Relaxed surfaces of HfAu9 (C2/m)

Miller indices refer to the conventional cell with roughly a = 9.3 Å, b = 4.1 Å, c = 9.4 Å, beta = 92.1°. A slab's termination, or an adsorbate's site, needn't be the most stable one. Unless it was free, the lattice is the bulk crystal's, which may come from another functional.

A (31-1) slab with O added as an adsorbate (27 Au, 3 Hf and 1 O atoms), relaxed in RPBE with the first 20 atoms held:
31
Lattice="7.8326 0 0 -3.5002 9.7739 0 0 0 20.0103" pbc="T T F"
Au 6.064 0.242 6.142
Au 3.829 2.147 6.073
Au 6.562 3.302 6.235
Au -0.798 6.298 6.216
Au 1.895 7.168 6.187
Au 1.052 1.274 6.268
Au 1.596 4.207 6.317
Au 4.333 5.239 6.332
Au 4.83 8.23 6.28
Hf -0.234 9.127 6.548
Au 5.592 1.908 8.648
Au 0.483 2.895 8.731
Au 1.583 8.74 8.736
Hf 0 0 8.755
Au 2.75 1.034 8.775
Au 3.312 3.923 8.757
Au -1.75 4.887 8.755
Au 1.021 5.851 8.753
Au 3.849 6.879 8.779
Au -1.26 7.866 8.862
Au 5.022 3.551 11.144
Au -0.54 1.553 11.155
Au 2.285 2.641 11.228
Au -0.063 4.549 11.173
Au 2.714 5.554 11.189
Au 3.235 8.481 11.206
Au -2.286 6.494 11.275
Au 0.45 7.503 11.312
Au -1.854 9.48 11.307
Hf 4.482 0.639 11.557
O 4.584 0.742 13.322

A (31-1) slab with O added as an adsorbate (27 Au, 3 Hf and 1 O atoms), relaxed in RPBE with the first 20 atoms held:
31
Lattice="7.8326 0 0 -3.5002 9.7739 0 0 0 20.0103" pbc="T T F"
Au 6.064 0.242 6.142
Au 3.829 2.147 6.073
Au 6.562 3.302 6.235
Au -0.798 6.298 6.216
Au 1.895 7.168 6.187
Au 1.052 1.274 6.268
Au 1.596 4.207 6.317
Au 4.333 5.239 6.332
Au 4.83 8.23 6.28
Hf -0.234 9.127 6.548
Au 5.592 1.908 8.648
Au 0.483 2.895 8.731
Au 1.583 8.74 8.736
Hf 0 0 8.755
Au 2.75 1.034 8.775
Au 3.312 3.923 8.757
Au -1.75 4.887 8.755
Au 1.021 5.851 8.753
Au 3.849 6.879 8.779
Au -1.26 7.866 8.862
Hf 4.442 0.576 11.179
Au 2.282 2.639 11.248
Au -0.097 4.452 11.21
Au 2.857 5.453 11.226
Au -2.248 6.465 11.248
Au 3.259 8.447 11.171
Au -1.993 9.583 11.186
Au 7.174 1.609 11.251
Au 4.999 3.452 11.337
Au 0.585 7.154 11.373
O 0.328 9.277 12.552

A (31-1) slab (27 Au and 3 Hf atoms), relaxed in RPBE with the first 20 atoms held:
30
Lattice="7.8326 0 0 -3.5002 9.7739 0 0 0 20.0103" pbc="T T F"
Au 6.064 0.242 6.142
Au 3.829 2.147 6.073
Au 6.562 3.302 6.235
Au -0.798 6.298 6.216
Au 1.895 7.168 6.187
Au 1.052 1.274 6.268
Au 1.596 4.207 6.317
Au 4.333 5.239 6.332
Au 4.83 8.23 6.28
Hf -0.234 9.127 6.548
Au 5.592 1.908 8.648
Au 0.483 2.895 8.731
Au 1.583 8.74 8.736
Hf 0 0 8.755
Au 2.75 1.034 8.775
Au 3.312 3.923 8.757
Au -1.75 4.887 8.755
Au 1.021 5.851 8.753
Au 3.849 6.879 8.779
Au -1.26 7.866 8.862
Hf 4.562 0.639 10.967
Au -0.499 1.538 11.224
Au 0 4.543 11.179
Au 2.753 5.555 11.194
Au 3.279 8.497 11.231
Au 2.417 2.605 11.312
Au 5.119 3.461 11.283
Au -2.235 6.463 11.263
Au 0.503 7.615 11.426
Au -1.729 9.523 11.363

A (31-1) slab with CO added as an adsorbate (27 Au, 1 C, 3 Hf and 1 O atoms), relaxed in RPBE with the first 20 atoms held:
32
Lattice="7.8326 0 0 -3.5002 9.7739 0 0 0 20.0103" pbc="T T F"
Au 6.064 0.242 6.142
Au 3.829 2.147 6.073
Au 6.562 3.302 6.235
Au -0.798 6.298 6.216
Au 1.895 7.168 6.187
Au 1.052 1.274 6.268
Au 1.596 4.207 6.317
Au 4.333 5.239 6.332
Au 4.83 8.23 6.28
Hf -0.234 9.127 6.548
Au 5.592 1.908 8.648
Au 0.483 2.895 8.731
Au 1.583 8.74 8.736
Hf 0 0 8.755
Au 2.75 1.034 8.775
Au 3.312 3.923 8.757
Au -1.75 4.887 8.755
Au 1.021 5.851 8.753
Au 3.849 6.879 8.779
Au -1.26 7.866 8.862
Hf 4.544 0.647 11.025
Au -0.511 1.564 11.215
Au -0.022 4.563 11.18
Au 2.747 5.554 11.197
Au 3.274 8.494 11.226
Au 2.38 2.625 11.296
Au 5.097 3.498 11.27
Au -2.257 6.484 11.27
Au -1.764 9.524 11.347
Au 0.49 7.572 11.393
C 4.639 0.646 13.309
O 4.678 0.644 14.459

A (31-1) slab (36 Au and 4 Hf atoms), relaxed in r2SCAN:
40
Lattice="7.7 0 0 -3.4281 9.6165 0 0 0 22.2927" pbc="T T F"
Au 3.727 2.142 7.389
Au 4.741 8.062 7.449
Au 5.952 0.272 7.469
Au 1.022 1.268 7.484
Au 1.502 4.181 7.546
Au -0.778 6.132 7.476
Au 1.87 7.052 7.51
Au 6.396 3.201 7.564
Au 4.237 5.131 7.553
Hf -0.254 8.976 7.722
Hf 4.24 9.586 9.816
Au 0.471 2.824 9.897
Au 3.224 3.823 9.903
Au 3.719 6.733 9.927
Au 2.729 0.928 9.975
Au 5.458 1.869 10.02
Au 5.96 4.79 9.973
Au 0.99 5.752 9.989
Au -1.294 7.656 9.968
Au 1.493 8.664 9.991
Au -0.498 1.533 12.302
Au 2.289 2.541 12.324
Au 0.005 4.446 12.304
Au 2.735 5.408 12.32
Au 3.237 8.329 12.273
Au -1.734 9.27 12.318
Au 4.976 3.465 12.366
Au -2.229 6.374 12.39
Au 0.524 7.373 12.396
Hf 4.456 0.612 12.477
Hf 1.249 1.222 14.571
Au 4.458 5.066 14.74
Au -0.506 6.017 14.747
Au 2.299 6.997 14.729
Au 6.172 0.309 14.823
Au 3.954 2.135 14.844
Au -0.875 3.145 14.782
Au 1.773 4.066 14.817
Au -0.026 8.929 14.809
Au -2.732 8.056 14.903

A (31-1) slab with CO2H added as an adsorbate (36 Au, 1 C, 1 H, 4 Hf and 2 O atoms), relaxed in r2SCAN with the first 20 atoms held:
44
Lattice="7.7 0 0 -3.4281 9.6165 0 0 0 22.2927" pbc="T T F"
Au 3.727 2.142 6.139
Au 5.952 0.272 6.219
Au 1.022 1.268 6.234
Au -0.778 6.132 6.226
Au 4.741 8.062 6.199
Au 6.396 3.201 6.314
Au 1.502 4.181 6.296
Au 4.237 5.131 6.303
Au 1.87 7.052 6.26
Hf -0.254 8.976 6.472
Au 0.471 2.824 8.647
Hf 4.24 9.586 8.566
Au 2.729 0.928 8.725
Au 3.224 3.823 8.653
Au 5.96 4.79 8.723
Au 0.99 5.752 8.739
Au 3.719 6.733 8.677
Au -1.294 7.656 8.718
Au 1.493 8.664 8.741
Au 5.458 1.869 8.77
Au 2.758 5.408 11.008
Au 3.228 8.324 11.014
Au -0.497 1.544 11.093
Au 2.269 2.521 11.095
Au -0.006 4.451 11.08
Au -2.242 6.374 11.114
Au 0.501 7.391 11.125
Au -1.77 9.297 11.085
Hf 4.432 0.621 11.174
Au 5.022 3.438 11.207
Au 1.81 4.155 13.406
Au 6.022 0.199 13.482
Hf 1.137 1.233 13.539
Au 4.455 5.134 13.532
Au -0.56 6.113 13.48
Au 2.227 6.961 13.478
Au -0.138 8.96 13.537
Au 3.868 2.123 13.568
Au -0.99 3.22 13.563
Au -2.818 8.056 13.603
C -0.191 2.635 15.405
O 0.655 1.703 15.537
H -1.18 3.918 16.321
O -0.55 3.212 16.53

A (31-1) slab with CO2H added as an adsorbate (36 Au, 1 C, 1 H, 4 Hf and 2 O atoms), relaxed in r2SCAN with the first 20 atoms held:
44
Lattice="7.7 0 0 -3.4281 9.6165 0 0 0 22.2927" pbc="T T F"
Au 3.727 2.142 6.139
Au 5.952 0.272 6.219
Au 1.022 1.268 6.234
Au -0.778 6.132 6.226
Au 4.741 8.062 6.199
Au 6.396 3.201 6.314
Au 1.502 4.181 6.296
Au 4.237 5.131 6.303
Au 1.87 7.052 6.26
Hf -0.254 8.976 6.472
Au 0.471 2.824 8.647
Hf 4.24 9.586 8.566
Au 2.729 0.928 8.725
Au 3.224 3.823 8.653
Au 5.96 4.79 8.723
Au 0.99 5.752 8.739
Au 3.719 6.733 8.677
Au -1.294 7.656 8.718
Au 1.493 8.664 8.741
Au 5.458 1.869 8.77
Au -0.031 4.429 11.017
Au 2.727 5.4 11.031
Au 3.233 8.319 11.02
Au -0.499 1.51 11.053
Au 4.914 3.456 11.087
Au -2.236 6.377 11.111
Au 0.517 7.357 11.113
Au -1.739 9.279 11.1
Hf 4.454 0.601 11.202
Au 2.252 2.477 11.181
Au 1.678 4.157 13.411
Au 4.422 5.054 13.44
Au -0.93 3.119 13.455
Au -0.561 6 13.48
Au 2.262 6.975 13.485
Au -0.011 8.87 13.51
Au 6.207 0.225 13.558
Hf 1.223 1.183 13.616
Au 4.037 2.042 13.557
Au -2.739 7.986 13.592
O 1.562 1.485 15.55
O 3.535 2.44 16.014
C 2.467 1.974 16.361
H 2.174 1.928 17.419

A (31-1) slab (36 Au and 4 Hf atoms), relaxed in HSE06+D4 with the first 20 atoms held:
40
Lattice="7.7 0 0 -3.4281 9.6165 0 0 0 22.2927" pbc="T T F"
Au 3.727 2.142 6.139
Au 5.952 0.272 6.219
Au 1.022 1.268 6.234
Au -0.778 6.132 6.226
Au 4.741 8.062 6.199
Au 6.396 3.201 6.314
Au 1.502 4.181 6.296
Au 4.237 5.131 6.303
Au 1.87 7.052 6.26
Hf -0.254 8.976 6.472
Au 0.471 2.824 8.647
Hf 4.24 9.586 8.566
Au 2.729 0.928 8.725
Au 3.224 3.823 8.653
Au 5.96 4.79 8.723
Au 0.99 5.752 8.739
Au 3.719 6.733 8.677
Au -1.294 7.656 8.718
Au 1.493 8.664 8.741
Au 5.458 1.869 8.77
Au -0.545 1.53 11.003
Au 2.219 2.542 11.02
Au 4.902 3.47 11.046
Au -0.055 4.439 10.999
Au 2.679 5.414 11.011
Au 3.18 8.323 10.993
Au -1.8 9.274 11.019
Au 5.402 6.373 11.068
Au 0.452 7.358 11.072
Hf 4.407 0.608 11.154
Hf 1.169 1.233 13.266
Au -0.999 3.145 13.411
Au 1.653 4.079 13.421
Au 4.354 5.061 13.386
Au -0.591 6.003 13.378
Au 2.191 7.004 13.382
Au -0.104 8.936 13.437
Au 6.096 0.298 13.479
Au 3.875 2.141 13.477
Au -2.817 8.016 13.494

A (31-1) slab with CO2H added as an adsorbate (36 Au, 1 C, 1 H, 4 Hf and 2 O atoms), relaxed in HSE06+D4 with the first 20 atoms held:
44
Lattice="7.7 0 0 -3.4281 9.6165 0 0 0 22.2927" pbc="T T F"
Au 3.727 2.142 6.139
Au 5.952 0.272 6.219
Au 1.022 1.268 6.234
Au -0.778 6.132 6.226
Au 4.741 8.062 6.199
Au 6.396 3.201 6.314
Au 1.502 4.181 6.296
Au 4.237 5.131 6.303
Au 1.87 7.052 6.26
Hf -0.254 8.976 6.472
Au 0.471 2.824 8.647
Hf 4.24 9.586 8.566
Au 2.729 0.928 8.725
Au 3.224 3.823 8.653
Au 5.96 4.79 8.723
Au 0.99 5.752 8.739
Au 3.719 6.733 8.677
Au -1.294 7.656 8.718
Au 1.493 8.664 8.741
Au 5.458 1.869 8.77
Au -0.543 1.535 11.039
Au 2.188 2.528 11.047
Au -0.063 4.441 11.018
Au 2.714 5.415 10.966
Au 3.177 8.321 10.987
Au -1.825 9.295 11.035
Hf 4.39 0.615 11.119
Au 4.954 3.442 11.113
Au 5.406 6.373 11.053
Au 0.443 7.369 11.059
Au 1.709 4.169 13.307
Au 5.964 0.219 13.414
Au 4.368 5.101 13.418
Au -0.624 6.065 13.365
Au 2.154 6.978 13.38
Au -0.189 8.947 13.426
Hf 1.064 1.221 13.478
Au 3.801 2.124 13.459
Au -1.064 3.188 13.456
Au 4.826 8.02 13.479
C -0.225 2.642 15.309
O 0.62 1.717 15.462
H -1.216 3.934 16.194
O -0.59 3.232 16.414

A (31-1) slab with CO2H added as an adsorbate (36 Au, 1 C, 1 H, 4 Hf and 2 O atoms), relaxed in HSE06+D4 with the first 20 atoms held:
44
Lattice="7.7 0 0 -3.4281 9.6165 0 0 0 22.2927" pbc="T T F"
Au 3.727 2.142 6.139
Au 5.952 0.272 6.219
Au 1.022 1.268 6.234
Au -0.778 6.132 6.226
Au 4.741 8.062 6.199
Au 6.396 3.201 6.314
Au 1.502 4.181 6.296
Au 4.237 5.131 6.303
Au 1.87 7.052 6.26
Hf -0.254 8.976 6.472
Au 0.471 2.824 8.647
Hf 4.24 9.586 8.566
Au 2.729 0.928 8.725
Au 3.224 3.823 8.653
Au 5.96 4.79 8.723
Au 0.99 5.752 8.739
Au 3.719 6.733 8.677
Au -1.294 7.656 8.718
Au 1.493 8.664 8.741
Au 5.458 1.869 8.77
Au 7.161 1.505 11.013
Au 4.861 3.462 11.029
Au -0.071 4.428 10.977
Au 2.692 5.407 10.987
Au 5.413 6.372 11.049
Au 3.183 8.317 10.99
Au -1.801 9.278 11.045
Hf 4.409 0.6 11.143
Au 2.19 2.487 11.095
Au 0.457 7.346 11.052
Au -1.037 3.126 13.347
Au 1.612 4.135 13.316
Au 4.349 5.049 13.362
Au -0.614 5.989 13.369
Au 2.175 6.977 13.381
Au -0.096 8.88 13.41
Au 6.107 0.238 13.477
Hf 1.14 1.177 13.538
Au 3.928 2.062 13.464
Au -2.826 7.961 13.47
O 1.454 1.492 15.464
O 3.416 2.439 15.938
C 2.351 1.979 16.277
H 2.053 1.938 17.333

A (31-1) slab (45 Au and 5 Hf atoms), relaxed in r2SCAN:
50
Lattice="7.7 0 0 -3.4281 9.6165 0 0 0 24.6898" pbc="T T F"
Au 5.947 0.247 7.449
Au 3.729 2.12 7.394
Au 1.015 1.258 7.508
Au 6.393 3.198 7.545
Au -0.81 6.128 7.491
Au 1.848 7.036 7.484
Au 4.731 8.043 7.451
Au 1.486 4.169 7.554
Au 4.208 5.104 7.574
Hf -0.266 8.962 7.737
Hf 4.216 9.571 9.815
Au 0.446 2.825 9.912
Au 3.185 3.787 9.935
Au 3.707 6.717 9.94
Au 2.68 0.914 10.01
Au 5.444 1.858 9.979
Au 5.94 4.788 9.961
Au 0.988 5.73 9.979
Au -1.315 7.654 9.993
Au 1.479 8.631 9.962
Hf 4.423 0.581 12.345
Au -0.51 1.501 12.287
Au 4.918 3.442 12.312
Au -0.03 4.439 12.302
Au 2.709 5.389 12.345
Au 3.203 8.279 12.28
Au 2.216 2.499 12.41
Au -2.251 6.34 12.388
Au 0.5 7.336 12.378
Au -1.771 9.277 12.403
Au 6.167 0.248 14.679
Au 3.94 2.148 14.728
Au -0.966 3.125 14.697
Au 1.711 4.062 14.749
Au 4.431 5.049 14.711
Au -0.521 5.991 14.729
Au -0.025 8.92 14.711
Au 2.233 6.991 14.755
Au -2.727 7.954 14.778
Hf 1.202 1.208 14.875
Hf 5.684 1.816 16.953
Au 1.21 5.674 17.116
Au 3.932 6.609 17.136
Au -0.974 7.58 17.145
Au 2.9 0.916 17.24
Au 0.687 2.735 17.239
Au 3.57 3.743 17.206
Au -1.472 4.651 17.199
Au -3.296 9.521 17.182
Au 1.69 8.658 17.295

A (113) slab (45 Au and 5 Hf atoms), relaxed in r2SCAN:
50
Lattice="5.0646 0 0 -0.3132 14.7042 0 0 0 24.5717" pbc="T T F"
Au 2.267 10.126 7.338
Au 4.814 5.834 7.417
Au 2.294 7.289 7.414
Au 2.508 1.314 7.503
Au 5.005 2.782 7.527
Au 2.433 4.322 7.482
Au 4.786 11.574 7.488
Au 2.267 13.075 7.535
Au -0.288 14.599 7.53
Hf 4.784 8.718 7.679
Hf 3.255 5.793 9.787
Au 0.855 1.403 9.945
Au 3.27 2.897 9.905
Au 0.748 4.347 9.903
Au 0.704 7.228 9.926
Au 0.677 10.157 9.906
Au 3.159 11.625 9.895
Au 0.589 13.121 9.885
Au 3.094 14.596 9.904
Au 3.235 8.658 9.981
Au 1.498 11.714 12.224
Au 3.975 13.232 12.248
Au 4.203 1.438 12.309
Hf 1.661 2.895 12.286
Au 4.183 4.352 12.262
Au 1.669 5.8 12.278
Au 4.098 7.263 12.323
Au 1.51 8.78 12.348
Au 4.036 10.247 12.286
Au 1.339 14.694 12.294
Au 2.466 4.387 14.626
Au -0.227 11.836 14.591
Au 2.304 13.266 14.646
Au 2.574 1.444 14.669
Au 0.051 2.893 14.666
Au -0.086 5.898 14.667
Au 2.419 7.374 14.687
Au -0.151 8.869 14.677
Au 2.331 10.337 14.666
Hf -0.247 14.701 14.785
Hf 3.289 11.776 16.893
Au 3.381 3.008 17.045
Au 3.296 5.895 17.042
Au 0.741 7.42 17.037
Au 0.888 1.468 17.09
Au 0.813 4.477 17.069
Au 3.286 8.921 17.084
Au 0.741 10.368 17.234
Au 0.714 13.206 17.158
Au 3.259 14.66 17.155

A (001) slab (18 Au and 2 Hf atoms), relaxed in r2SCAN with the first 10 atoms held:
20
Lattice="4.1012 0 0 -2.0506 4.6309 0 0 0 32.7273" pbc="T T F"
Au 0 3.716 12.14
Au 0 0.845 13.066
Au 2.051 2.655 14.03
Au 0 4.505 14.956
Au 0 1.724 15.881
Au 2.051 3.534 16.846
Au 2.051 0.663 17.771
Au 0 2.537 18.724
Hf 2.051 4.379 19.629
Au 2.051 1.59 20.534
Au 2.051 3.749 7.717
Au 2.051 0.864 8.38
Au 0 2.668 9.325
Hf 2.051 4.608 10.292
Au 2.051 1.827 11.195
Au 0 3.445 21.49
Au 0 0.581 22.334
Au 2.051 2.527 23.444
Au 0 4.29 24.407
Au 0 1.456 24.972

A (20-1) slab (54 Au and 6 Hf atoms), relaxed in r2SCAN:
60
Lattice="8.2024 0 0 2.0506 10.3209 0 0 0 27.5801" pbc="T T F"
Au 6.148 4.294 7.96
Au 2.056 7.354 7.96
Au 6.159 7.158 8.054
Au 6.157 9.924 8.327
Au 2.051 10.046 8.321
Au 4.166 2.546 8.826
Au 8.146 2.565 8.835
Au 8.378 5.54 8.972
Au 3.945 5.556 9.004
Hf 4.098 8.418 9.52
Hf 8.213 8.386 9.53
Au 2.069 0.968 9.82
Au 6.14 0.873 9.927
Au 2.059 3.841 10.249
Au 6.147 3.812 10.626
Au 2.052 6.744 10.869
Au 6.149 6.764 10.916
Au 2.078 9.674 11.235
Au 6.129 9.673 11.263
Au 4.042 2.192 11.74
Au 8.265 2.203 11.721
Au 4.082 5.115 12.167
Au 8.218 5.118 12.158
Au 4.076 8.005 12.482
Au 8.231 8.017 12.473
Au 6.163 0.619 12.93
Au 2.042 0.582 12.965
Au 2.053 3.529 13.342
Au 6.143 3.525 13.415
Hf 2.051 6.391 13.79
Hf 6.152 6.391 13.79
Au 2.048 9.254 14.238
Au 6.16 9.258 14.165
Au 4.09 1.843 14.65
Au 8.211 1.879 14.615
Au 4.073 4.766 15.107
Au 8.227 4.778 15.098
Au 4.086 7.665 15.422
Au 8.221 7.667 15.413
Au 6.211 0.269 15.84
Au 1.988 0.259 15.859
Au 2.024 3.108 16.345
Au 6.175 3.11 16.317
Au 2.049 6.039 16.711
Au 6.154 6.018 16.664
Au 6.157 8.971 16.954
Au 2.043 8.942 17.331
Au 4.113 1.589 17.653
Au 8.184 1.494 17.76
Hf 4.091 4.397 18.05
Hf 8.206 4.364 18.06
Au 3.926 7.242 18.608
Au 8.358 7.227 18.576
Au 4.158 10.218 18.746
Au 8.138 10.237 18.754
Au 2.05 2.737 19.259
Au 6.146 2.859 19.253
Au 6.145 5.624 19.527
Au 2.045 5.428 19.62
Au 6.155 8.489 19.62
